Relaxed crystal structures

ReBe2 (P63/mmc), relaxed in PBE:
{"group": "P6_3/mmc", "cell": {"a": 4.374, "c": 7.133}, "sites": [["Re", "4f", "1/3", "2/3", 0.0619], ["Be", "2a", 0, 0, 0], ["Be", "6h", 0.8311, 0.6622, 0.25]]}

W2Co3Si (P63/mmc), relaxed in PBE:
{"group": "P6_3/mmc", "cell": {"a": 4.763, "c": 7.397}, "sites": [["W", "4f", "1/3", "2/3", 0.0642], ["Si", "2a", 0, 0, 0], ["Co", "6h", 0.8295, 0.659, 0.25]]}

OsBe2 (P63/mmc), relaxed in PBE:
{"group": "P6_3/mmc", "cell": {"a": 4.364, "c": 7.054}, "sites": [["Os", "4f", "1/3", "2/3", 0.0617], ["Be", "2a", 0, 0, 0], ["Be", "6h", 0.8309, 0.6618, 0.25]]}

W2Be3B (P63/mmc), relaxed in PBE:
{"group": "P6_3/mmc", "cell": {"a": 4.362, "c": 7.252}, "sites": [["W", "4f", "1/3", "2/3", 0.0637], ["B", "2a", 0, 0, 0], ["Be", "6h", 0.8333, 0.6666, 0.25]]}

W2OsBe3 (P63/mmc), relaxed in PBE:
{"group": "P6_3/mmc", "cell": {"a": 4.61, "c": 7.709}, "sites": [["W", "4f", "1/3", "2/3", 0.0732], ["Os", "2a", 0, 0, 0], ["Be", "6h", 0.8301, 0.6602, 0.25]]}

W2FeBe3 (P63/mmc), relaxed in PBE:
{"group": "P6_3/mmc", "cell": {"a": 4.51, "c": 7.458}, "sites": [["W", "4f", "1/3", "2/3", 0.0669], ["Fe", "2a", 0, 0, 0], ["Be", "6h", 0.8319, 0.6638, 0.25]]}

Re2Be3B (P63/mmc), relaxed in PBE:
{"group": "P6_3/mmc", "cell": {"a": 4.313, "c": 7.054}, "sites": [["Re", "4f", "1/3", "2/3", 0.0614], ["B", "2a", 0, 0, 0], ["Be", "6h", 0.8344, 0.6688, 0.25]]}

CoOs2Be3 (P63/mmc), relaxed in PBE:
{"group": "P6_3/mmc", "cell": {"a": 4.477, "c": 6.954}, "sites": [["Os", "4f", "1/3", "2/3", 0.0578], ["Co", "2a", 0, 0, 0], ["Be", "6h", 0.8292, 0.6584, 0.25]]}

FeOs2Be3 (P63/mmc), relaxed in PBE:
{"group": "P6_3/mmc", "cell": {"a": 4.469, "c": 7.005}, "sites": [["Os", "4f", "1/3", "2/3", 0.0616], ["Fe", "2a", 0, 0, 0], ["Be", "6h", 0.8293, 0.6586, 0.25]]}

OsBe2 (P-62m), relaxed in PBE:
{"group": "P-62m", "cell": {"a": 6.767, "c": 2.488}, "sites": [["Os", "2c", "1/3", "2/3", 0], ["Os", "1b", 0, 0, 0.5], ["Be", "3f", 0.3053, 0, 0], ["Be", "3g", 0.6342, 0, 0.5]]}
